Relaxed structures: GdSi on InAlAs2(001)

The contact is strained to fit the semiconductor's face, in one or more orientations, and the learned potential PET-MAD chose the terminations. DFT then relaxed each cell, with the semiconductor's middle held.

A periodic cell with two interfaces (Al24As54Gd52In24Si40), relaxed in r2SCAN:
194
Lattice="4.1556 8.3112 0 -8.3112 8.3112 0 -0.9444 -5.1786 44.9024" pbc="T T T"
As -2.078 4.156 0
As 2.078 4.156 0
As -6.233 8.311 0
As -2.078 8.311 0
As 2.078 8.311 0
As -2.078 12.467 0
In -2.078 2.078 1.603
In -6.233 6.233 1.603
In -2.078 6.233 1.603
In 2.078 6.233 1.603
In -6.233 10.389 1.603
In -2.078 10.389 1.603
As 0 2.078 3.206
As -4.156 6.233 3.206
As 0 6.233 3.206
As -4.156 10.389 3.206
As 0 10.389 3.206
As -4.156 14.545 3.206
Al 0 0 4.554
Al -4.156 4.156 4.554
Al 0 4.156 4.554
Al -4.156 8.311 4.554
Al 0 8.311 4.554
Al -4.156 12.467 4.554
As -2.074 4.211 5.917
As 2.062 4.172 5.938
As -2.082 8.193 5.876
As -6.23 8.271 5.874
As 2.079 8.445 5.908
As -2.064 12.436 5.873
In -2.14 10.295 7.372
In -6.081 6.188 7.475
In 2.066 6.36 7.457
In -6.4 10.325 7.479
In -2.076 2.211 7.598
In -1.934 6.213 7.636
As -4.242 10.143 8.921
As -4.069 14.466 8.9
As -0.135 10.259 8.966
As -0.019 2.161 9.243
As 0.156 6.394 9.311
As -4.088 6.175 9.35
Al -4.581 12.309 9.949
Al -4.657 3.887 10.332
Al 1.065 4.207 10.302
Al -4.352 8.382 10.62
Gd -1.779 5.545 11.316
Al -7.789 6.643 11.253
Gd 0.178 8.627 11.341
As -2.623 12.495 11.563
Gd -0.588 1.673 12.002
As -6.328 8.411 12.1
As -3.304 3.12 12.234
As -2.528 8.845 12.167
As 2.539 7.244 12.352
As 0.42 4.123 12.666
Gd -4.87 12.74 13.228
Gd -5.104 5.909 13.273
Al -1.802 7.234 13.918
Gd -1.44 10.791 14.21
Gd -4.688 9.223 14.421
Gd -2.104 4.253 14.536
Gd -8.065 7.62 14.516
Gd 0.976 6.059 14.583
Si -0.971 1.744 15.525
Si -6.824 4.978 15.471
Si -0.162 8.448 15.605
Si -6.017 11.661 15.631
Si -3.492 6.666 15.691
Si -3.276 2.183 16.215
Si -5.791 7.137 16.176
Si -2.461 8.854 16.237
Si -4.97 13.793 16.203
Si 0.065 3.803 16.329
Gd -4.513 4.552 17.35
Gd -1.152 6.227 17.419
Gd 2.155 7.913 17.42
Gd -6.976 9.551 17.414
Gd -3.674 11.228 17.361
Gd -7.406 6.237 18.503
Gd -4.086 7.898 18.514
Gd -0.759 9.569 18.543
Gd -1.602 2.913 18.551
Gd 1.756 4.582 18.567
Si -0.375 0.497 19.714
Si -6.208 3.813 19.691
Si -2.884 5.472 19.694
Si 0.455 7.144 19.716
Si -5.359 10.46 19.706
Si -3.905 3.368 20.326
Si -0.573 5.03 20.329
Si 2.767 6.695 20.328
Si -6.382 8.344 20.311
Si -3.062 10.01 20.315
Gd -2.688 0.948 21.495
Gd 0.645 2.608 21.497
Gd -5.182 5.927 21.48
Gd -1.865 7.586 21.486
Gd -4.346 12.576 21.49
Gd 0.231 -0.721 22.63
Gd -5.602 2.604 22.63
Gd -2.272 4.27 22.63
Gd 1.055 5.923 22.631
Gd -4.76 9.246 22.621
Si -0.985 1.709 23.801
Si 2.353 3.353 23.811
Si -6.792 5.044 23.802
Si -3.495 6.682 23.806
Si -0.179 8.357 23.791
Si -3.286 2.174 24.421
Si 0.044 3.811 24.44
Si 3.365 5.451 24.425
Si -5.785 7.155 24.442
Si -2.474 8.788 24.427
Gd -2.034 -0.445 25.532
Gd 1.331 1.244 25.567
Gd -4.516 4.6 25.642
Gd -1.214 6.208 25.599
Gd -3.624 11.243 25.575
Gd -4.868 1.241 26.682
Gd -1.57 2.896 26.748
Gd -7.446 6.221 26.731
Gd 1.739 4.504 26.814
Gd -4.059 7.909 26.78
Si -0.382 0.386 27.725
Si 0.42 7.094 27.84
Si -5.259 10.493 27.866
Si -6.18 3.967 28.036
Si -2.852 5.432 27.978
Si -2.903 10.12 28.369
Si -1.444 -1.63 28.479
Si -0.574 5.07 28.641
Si -3.965 3.416 28.708
Gd -2.598 0.868 29.463
Gd -1.903 7.67 29.675
Si -4.531 9.101 29.749
Gd 0.977 1.819 29.824
Gd -5.077 6.027 29.833
Gd -4.299 12.309 30.057
As -7.019 7.592 31.257
As -1.345 2.551 31.362
As -4.068 -0.177 31.61
Gd -0.36 5.167 31.645
Gd -4.076 2.764 31.976
As -3.336 5.774 32.215
As 1.883 3.456 32.301
As -6.907 3.322 32.536
Gd -4.916 9.346 32.665
Gd -0.977 0.199 32.808
Gd -6.056 5.883 33.37
In -0.92 -2.822 33.457
In -2.078 8.036 33.646
In 0.59 6.925 34.209
In -3.049 4.445 34.767
In 1.257 0.046 34.939
In -3.131 1.451 34.857
Gd 1.149 3.252 35.109
Gd -7.081 2.97 35.352
As -0.907 -3.311 36.222
As -0.879 5.144 36.196
As -5.222 5.186 36.2
As -4.985 9.498 36.206
As -0.861 1.103 36.313
As -5.206 1.13 36.453
Al -0.911 -1.111 37.531
Al -5.123 7.313 37.529
Al -0.959 7.263 37.63
Al -0.939 3.178 37.708
Al -5.003 3.19 37.76
Al -5.124 11.416 37.777
As -2.996 -1.045 38.95
As -7.152 3.145 39.035
As -7.174 7.285 38.952
As -3.057 7.276 38.964
As -2.966 3.138 39.066
As 1.119 3.129 39.057
In -3.022 1.055 40.604
In 1.133 1.055 40.604
In -7.178 5.21 40.604
In -3.022 5.21 40.604
In 1.133 5.21 40.604
In -3.022 9.366 40.604
As -0.944 -3.101 42.207
As -5.1 1.055 42.207
As -0.944 1.055 42.207
As -5.1 5.21 42.207
As -0.944 5.21 42.207
As -5.1 9.366 42.207
Al -0.944 -1.023 43.555
Al -5.1 3.133 43.555
Al -0.944 3.133 43.555
Al -5.1 7.288 43.555
Al -0.944 7.288 43.555
Al -5.1 11.444 43.555

A periodic cell with two interfaces (Al16As37Gd26In16Si18), relaxed in r2SCAN:
113
Lattice="4.1556 4.1556 0 -8.3112 8.3112 0 2.5772 -4.4286 40.3383" pbc="T T T"
As -2.078 4.156 0
As 2.078 4.156 0
As -6.233 8.311 0
As -2.078 8.311 0
In -2.078 2.078 1.603
In 2.078 2.078 1.603
In -6.233 6.233 1.603
In -2.078 6.233 1.603
As 0 2.078 3.206
As -4.156 6.233 3.206
As 0 6.233 3.206
As -4.156 10.389 3.206
Al 0 0 4.554
Al -4.156 4.156 4.554
Al 0 4.156 4.554
Al -4.156 8.311 4.554
As 2.072 4.123 5.901
As -2.071 4.186 5.908
As -6.237 8.308 5.878
As -2.074 8.304 5.878
In 2.091 2.037 7.525
In -2.083 2.072 7.461
In -6.218 6.226 7.472
In -2.096 6.273 7.54
As -0.028 1.97 9.089
As -4.191 6.316 9.12
As 0.031 6.321 9.095
As -4.116 10.27 9.093
Al -0.02 4.146 10.268
Al -0.077 -0.14 10.431
Al -4.026 4.254 10.48
Al -4.157 8.307 10.699
As 1.977 3.656 11.616
As -1.955 4.759 11.636
As -2.121 1.949 12.401
As 1.072 -0.488 12.543
As -1.126 8.79 12.52
Gd 2.892 1.465 13.336
Gd -2.943 6.825 13.321
Gd -0.019 4.114 13.54
Gd -3.439 3.453 14.458
Gd -0.655 0.732 14.551
Gd -6.223 6.24 14.629
Si -4.11 8.355 15.625
Si 1.46 2.777 15.668
Si -1.339 5.648 15.652
Si 1.799 0.401 16.293
Si -0.985 3.173 16.277
Si -3.758 5.908 16.251
Gd 3.928 2.524 17.38
Gd 1.137 5.288 17.368
Gd -1.622 8.063 17.387
Gd 0.445 1.828 18.518
Gd -2.319 4.603 18.501
Gd -5.088 7.352 18.506
Si 2.483 3.858 19.615
Si -0.294 6.629 19.627
Si -3.059 9.394 19.628
Si 0.753 -0.654 20.217
Si -2.029 2.134 20.208
Si -4.78 4.904 20.22
Gd 2.795 1.377 21.327
Gd 0.01 4.174 21.322
Gd -2.747 6.931 21.355
Gd -0.685 0.705 22.445
Gd -3.444 3.49 22.471
Gd -6.217 6.211 22.467
Si 1.458 2.851 23.553
Si -1.291 5.601 23.611
Si -4.13 8.329 23.611
Si 1.811 0.342 24.135
Si -1.013 3.191 24.168
Si -3.745 5.941 24.288
Gd 3.861 2.485 25.285
Gd 1.157 5.287 25.342
Gd -1.635 8.061 25.276
Gd 0.481 1.794 26.202
Gd 3.029 -0.992 26.532
Gd -2.061 4.729 26.532
As -4.107 2.995 27.34
As 5.088 0.784 27.357
As 0.376 3.837 28.187
As 0.645 -0.059 28.34
Gd -1.702 1.747 28.73
Gd 2.68 2.064 28.687
In -3.66 5.965 29.313
In 1.285 -2.277 29.834
In -0.298 5.975 29.834
As -2.008 1.804 31.621
As 3.015 1.825 31.595
As 3.006 -2.402 31.707
As -2.007 6.004 31.73
In 0.506 1.779 32.011
Al 2.739 -0.305 33.011
Al -1.724 3.92 33.029
Al 2.591 3.883 33.065
Al -1.578 8.036 33.053
As 0.571 -0.271 34.376
As 0.449 3.875 34.373
As 4.703 -0.259 34.465
As -3.701 3.872 34.465
In 0.499 1.805 36.04
In 4.655 1.805 36.04
In -3.656 5.96 36.04
In 0.499 5.96 36.04
As 2.577 -2.351 37.643
As -1.578 1.805 37.643
As 2.577 1.805 37.643
As -1.578 5.96 37.643
Al 2.577 -0.273 38.991
Al -1.578 3.883 38.991
Al 2.577 3.883 38.991
Al -1.578 8.038 38.991
